Relaxed structures from a DFT study of SiH2OCH(CH2N(CH3)2)(CH3) adsorbed on Ni/Si-terminated NiSi(010) (axes b < a < c)

They can include metastable forms and reference structures, such as a clean host or a free molecule. Learned potentials proposed many of the starting structures, and made any amorphous part.

A slab (C5H14NNi40OSi41), relaxed in rev-vdW-DF2 with the first 32 atoms held:
102
Lattice="11.2008 0 0 -5.6004 10.3126 0 0 0 25" pbc="T T F"
Ni 1.742 0.04 6
Ni 7.342 0.04 6
Si -0.473 0.931 6
Si 5.128 0.931 6
Ni 1.058 2.618 6
Ni 6.659 2.618 6
Si 3.273 3.509 6
Si 8.873 3.509 6
Ni 1.742 5.196 6
Ni 7.343 5.196 6
Si -0.473 6.087 6
Si 5.128 6.087 6
Ni 1.058 7.774 6
Ni 6.659 7.774 6
Si -2.328 8.666 6
Si 3.273 8.666 6
Si 2.328 1.647 7.682
Si 7.928 1.647 7.682
Ni -1.058 2.538 7.682
Ni 4.542 2.538 7.682
Si 0.473 4.225 7.682
Si 6.073 4.225 7.682
Ni -1.742 5.117 7.682
Ni 3.858 5.117 7.682
Si -3.273 6.803 7.682
Si 2.328 6.803 7.682
Ni -1.058 7.695 7.682
Ni 4.542 7.695 7.682
Si 0.473 9.382 7.682
Si 6.073 9.382 7.682
Ni -1.742 10.273 7.682
Ni 3.858 10.273 7.682
Ni 1.767 0.041 9.343
Si -0.423 0.938 9.312
Ni 1.068 2.633 9.344
Ni 6.64 2.628 9.348
Si 8.872 3.542 9.335
Ni 7.358 5.206 9.343
Si 5.155 6.098 9.335
Si 3.239 8.673 9.326
Ni 7.31 0.056 9.378
Si 5.11 0.933 9.35
Si 3.269 3.496 9.353
Ni 1.743 5.201 9.376
Si -0.486 6.098 9.379
Ni 1.036 7.788 9.388
Ni 6.689 7.796 9.403
Si -2.304 8.653 9.371
Ni 3.866 10.309 10.924
Si 2.316 1.626 11.047
Si 7.951 1.677 10.99
Ni -1.063 2.556 10.955
Si 0.483 4.202 11.038
Si 6.034 4.209 11.004
Ni 3.887 5.093 10.982
Si -3.263 6.729 11.044
Si 2.424 6.817 10.986
Ni 4.554 7.72 10.965
Ni 4.511 2.504 11.052
Ni -1.676 5.12 11.141
Ni -1.081 7.683 11.143
Si 0.408 9.409 11.065
Si 6.05 9.464 11.053
Ni -1.759 10.256 11.056
Ni 7.373 0.099 12.511
Ni 6.676 2.666 12.542
Ni 1.825 5.229 12.491
Ni 1.178 7.85 12.485
Ni 6.59 7.79 12.479
Ni 1.055 2.649 12.572
Si 8.782 3.452 12.624
Ni 7.293 5.189 12.562
Si -2.531 8.623 12.595
Si 3.295 8.712 12.649
Si -0.526 0.969 12.66
Si 5.215 0.982 12.739
Si 3.228 3.458 12.721
Si 5.158 6.038 12.666
Si -0.26 6.121 12.703
Ni 1.682 0.115 12.764
Si 3.463 0.424 14.219
H 1.777 0.192 14.335
H -2.722 6.202 14.34
O -1.799 8.891 14.341
N -0.679 6.108 14.807
H -1.349 4.091 14.916
H 0.427 4.304 14.927
H 0.37 7.948 15.04
H 1.365 6.472 15.155
C -2.064 6.567 15.155
C -0.525 4.71 15.298
H -3.464 8.115 15.313
C 0.4 6.92 15.428
C -2.359 8.051 15.405
H 3.576 0.854 15.653
H -2.383 6.042 16.072
H -0.538 4.708 16.401
H 0.287 6.913 16.523
C -1.955 8.588 16.774
H -0.886 8.825 16.834
H -2.517 9.5 17.01
H -2.193 7.839 17.543

A slab (C5H14NNi40OSi41), relaxed in rev-vdW-DF2 with the first 32 atoms held:
102
Lattice="11.2008 0 0 -5.6004 10.3126 0 0 0 25" pbc="T T F"
Ni 1.742 0.04 6
Ni 7.342 0.04 6
Si -0.473 0.931 6
Si 5.128 0.931 6
Ni 1.058 2.618 6
Ni 6.659 2.618 6
Si 3.273 3.509 6
Si 8.873 3.509 6
Ni 1.742 5.196 6
Ni 7.343 5.196 6
Si -0.473 6.087 6
Si 5.128 6.087 6
Ni 1.058 7.774 6
Ni 6.659 7.774 6
Si -2.328 8.666 6
Si 3.273 8.666 6
Si 2.328 1.647 7.682
Si 7.928 1.647 7.682
Ni -1.058 2.538 7.682
Ni 4.542 2.538 7.682
Si 0.473 4.225 7.682
Si 6.073 4.225 7.682
Ni -1.742 5.117 7.682
Ni 3.858 5.117 7.682
Si -3.273 6.803 7.682
Si 2.328 6.803 7.682
Ni -1.058 7.695 7.682
Ni 4.542 7.695 7.682
Si 0.473 9.382 7.682
Si 6.073 9.382 7.682
Ni -1.742 10.273 7.682
Ni 3.858 10.273 7.682
Ni 1.755 0.038 9.331
Ni 7.347 0.05 9.337
Si 5.157 0.925 9.32
Si 3.236 3.517 9.328
Si 5.158 6.107 9.314
Ni 6.682 7.793 9.34
Si 3.263 8.697 9.33
Si -0.477 0.93 9.359
Ni 1.03 2.628 9.354
Ni 6.677 2.626 9.4
Si 8.894 3.532 9.365
Ni 1.712 5.21 9.391
Ni 7.37 5.206 9.385
Si -0.506 6.102 9.404
Ni 1.04 7.8 9.398
Si -2.308 8.646 9.364
Ni 4.559 7.723 10.942
Si 2.355 1.636 10.985
Ni 4.519 2.512 10.957
Si 5.978 4.265 10.982
Ni 3.862 5.14 10.95
Si 2.393 6.852 10.99
Si -5.086 9.39 11.033
Ni -1.728 10.261 10.963
Si 7.913 1.537 11.059
Ni -1.109 2.53 11.069
Si 0.444 4.192 11.065
Si -3.278 6.819 11.054
Ni -1.073 7.704 11.147
Si 0.479 9.446 11.096
Ni 3.896 10.257 11.064
Ni -1.706 5.154 11.209
Ni 6.488 2.607 12.505
Si 8.592 3.52 12.513
Ni 1.829 5.235 12.474
Ni 7.195 5.271 12.539
Ni 1.143 7.839 12.538
Ni 1.801 0.111 12.593
Si -0.314 0.903 12.631
Ni 1.122 2.644 12.554
Si 3.254 3.474 12.636
Ni 6.617 7.81 12.589
Si 5.062 6.12 12.704
Si 3.287 8.607 12.708
Si -2.45 8.673 12.669
Ni 7.3 0.07 12.817
Si 5.011 0.859 12.758
Si -0.265 6.097 12.752
O 8.926 2.868 14.206
H 7.952 0.399 14.423
Si 7.393 1.88 14.359
H -0.322 3.404 14.386
H -2.551 5.122 14.963
N -0.602 5.891 14.975
C -1.213 3.416 15.052
H -2.082 7.404 15.097
H -0.393 7.993 15.101
H 1.149 4.685 15.171
H 1.418 6.436 15.262
C -1.582 4.862 15.422
C -1.068 7.208 15.471
C 0.737 5.627 15.558
H 6.971 2.138 15.768
H -0.744 1.481 15.874
C -0.981 2.495 16.228
H -1.691 4.955 16.52
H -1.072 7.21 16.576
H 0.657 5.588 16.659
H -0.126 2.861 16.816
H 9.34 2.455 16.887

A slab (C5H14NNi40OSi41), relaxed in rev-vdW-DF2 with the first 32 atoms held:
102
Lattice="11.2008 0 0 -5.6004 10.3126 0 0 0 25" pbc="T T F"
Ni 1.742 0.04 6
Ni 7.342 0.04 6
Si -0.473 0.931 6
Si 5.128 0.931 6
Ni 1.058 2.618 6
Ni 6.659 2.618 6
Si 3.273 3.509 6
Si 8.873 3.509 6
Ni 1.742 5.196 6
Ni 7.343 5.196 6
Si -0.473 6.087 6
Si 5.128 6.087 6
Ni 1.058 7.774 6
Ni 6.659 7.774 6
Si -2.328 8.666 6
Si 3.273 8.666 6
Si 2.328 1.647 7.682
Si 7.928 1.647 7.682
Ni -1.058 2.538 7.682
Ni 4.542 2.538 7.682
Si 0.473 4.225 7.682
Si 6.073 4.225 7.682
Ni -1.742 5.117 7.682
Ni 3.858 5.117 7.682
Si -3.273 6.803 7.682
Si 2.328 6.803 7.682
Ni -1.058 7.695 7.682
Ni 4.542 7.695 7.682
Si 0.473 9.382 7.682
Si 6.073 9.382 7.682
Ni -1.742 10.273 7.682
Ni 3.858 10.273 7.682
Ni 1.762 0.057 9.344
Si -0.443 0.949 9.331
Si 8.842 3.514 9.328
Ni 1.769 5.191 9.342
Si -0.424 6.085 9.314
Ni 1.065 7.786 9.337
Ni 6.641 7.784 9.347
Si -2.334 8.7 9.329
Si 3.265 8.659 9.345
Ni 7.343 0.049 9.371
Si 5.11 0.953 9.385
Ni 1.09 2.642 9.399
Ni 6.635 2.633 9.396
Si 3.307 3.492 9.388
Ni 7.308 5.205 9.377
Si 5.111 6.082 9.351
Ni -1.74 5.141 10.93
Ni -1.065 7.708 10.941
Si 8.023 1.66 10.988
Ni -1.049 2.563 10.978
Si -3.257 6.815 10.985
Si 2.327 6.79 11.028
Ni 4.524 7.672 11.02
Si 0.483 9.348 11.021
Si 6.04 9.383 10.998
Ni 3.899 10.256 10.971
Si 2.333 1.591 11.051
Si 6 4.248 11.074
Si 0.449 4.297 11.051
Ni 3.837 5.098 11.062
Ni -1.675 10.286 11.14
Ni 4.504 2.526 11.198
Ni 7.457 0.033 12.458
Ni 0.99 2.635 12.504
Ni 6.758 2.67 12.492
Ni 7.351 5.256 12.525
Ni 6.674 7.831 12.526
Ni 1.693 0.052 12.568
Si -0.524 6.129 12.646
Ni 1.062 7.805 12.561
Si -2.437 8.618 12.569
Si -0.448 0.883 12.674
Si 5.38 0.888 12.709
Si 3.061 3.479 12.672
Si 8.869 3.547 12.655
Ni 1.676 5.282 12.74
Si 5.188 6.182 12.734
Si 3.256 8.581 12.725
Si 3.396 5.729 14.195
H 5.626 3.152 14.333
H 1.701 5.394 14.289
O 3.703 3.9 14.387
N 5.164 0.721 14.888
H 3.288 1.653 14.948
H -0.397 8.918 14.892
H -2.03 9.641 15.03
H 7.139 -0.001 15.093
H 7.018 1.77 15.104
C 4.79 3.215 15.069
C -0.982 9.734 15.341
C 6.535 0.847 15.45
C 4.283 1.805 15.399
H 3.419 6.175 15.63
H 5.641 4.992 15.968
C 5.25 4.01 16.272
H -0.918 9.672 16.442
H 4.177 1.681 16.494
H 6.477 0.831 16.552
H 6.064 3.466 16.772
H 4.431 4.155 16.992

A slab (C5H14NNi40OSi41), relaxed in rev-vdW-DF2 with the first 32 atoms held:
102
Lattice="11.2008 0 0 -5.6004 10.3126 0 0 0 25" pbc="T T F"
Ni 1.742 0.04 6
Ni 7.342 0.04 6
Si -0.473 0.931 6
Si 5.128 0.931 6
Ni 1.058 2.618 6
Ni 6.659 2.618 6
Si 3.273 3.509 6
Si 8.873 3.509 6
Ni 1.742 5.196 6
Ni 7.343 5.196 6
Si -0.473 6.087 6
Si 5.128 6.087 6
Ni 1.058 7.774 6
Ni 6.659 7.774 6
Si -2.328 8.666 6
Si 3.273 8.666 6
Si 2.328 1.647 7.682
Si 7.928 1.647 7.682
Ni -1.058 2.538 7.682
Ni 4.542 2.538 7.682
Si 0.473 4.225 7.682
Si 6.073 4.225 7.682
Ni -1.742 5.117 7.682
Ni 3.858 5.117 7.682
Si -3.273 6.803 7.682
Si 2.328 6.803 7.682
Ni -1.058 7.695 7.682
Ni 4.542 7.695 7.682
Si 0.473 9.382 7.682
Si 6.073 9.382 7.682
Ni -1.742 10.273 7.682
Ni 3.858 10.273 7.682
Ni 7.354 0.054 9.341
Si 5.151 0.947 9.339
Si 3.248 3.518 9.336
Si -0.485 6.085 9.35
Si 5.171 6.082 9.318
Ni 1.039 7.784 9.349
Ni 6.668 7.785 9.337
Si 3.258 8.698 9.322
Ni 1.751 0.047 9.363
Si -0.483 0.942 9.376
Ni 1.04 2.631 9.391
Ni 6.685 2.642 9.41
Si 8.892 3.501 9.367
Ni 1.713 5.208 9.383
Ni 7.362 5.197 9.35
Si -2.328 8.656 9.352
Ni 4.536 7.71 10.92
Si 7.938 1.569 11.047
Si 2.415 1.657 10.992
Ni 4.549 2.562 10.99
Ni 3.865 5.148 10.958
Si -3.284 6.796 11.041
Si 2.35 6.829 10.993
Ni -1.082 7.666 11.044
Si 0.447 9.368 11.01
Si 6.076 9.364 11.008
Ni -1.705 10.252 10.989
Ni -1.089 2.522 11.118
Si 0.407 4.245 11.073
Si 6.047 4.307 11.071
Ni -1.757 5.111 11.055
Ni 3.919 10.267 11.124
Ni 1.821 0.051 12.471
Ni 6.596 2.626 12.485
Ni 1.136 2.658 12.495
Ni 1.756 5.259 12.525
Ni 1.091 7.827 12.55
Ni 7.318 0.024 12.574
Si 3.237 3.53 12.648
Si 8.654 3.494 12.561
Ni 6.647 7.835 12.559
Si 3.219 8.59 12.633
Si -0.269 0.909 12.712
Si 5.18 0.868 12.672
Ni 7.28 5.309 12.746
Si -0.397 6.158 12.737
Si 5.071 6.165 12.666
Si -2.358 8.61 12.719
O -1.819 3.751 14.252
H 7.458 5.512 14.322
Si -2.088 5.561 14.266
H 8.531 1.949 14.703
N 10.744 0.743 15.071
H 1.643 1.023 15.114
H -4.491 9.633 15.104
H 8.748 0.012 15.249
H 4.413 9.084 15.198
C 9.142 2.692 15.25
H 0.095 2.758 15.262
C 0.893 0.32 15.503
C -0.705 2.095 15.631
C 4.163 10.081 15.585
H -1.921 5.885 15.725
H 7.401 3.668 16.085
C 8.337 3.202 16.427
H 0.942 0.299 16.608
H -0.614 2.03 16.733
H 4.193 10.06 16.692
H 8.904 3.926 17.029
H 8.077 2.348 17.07
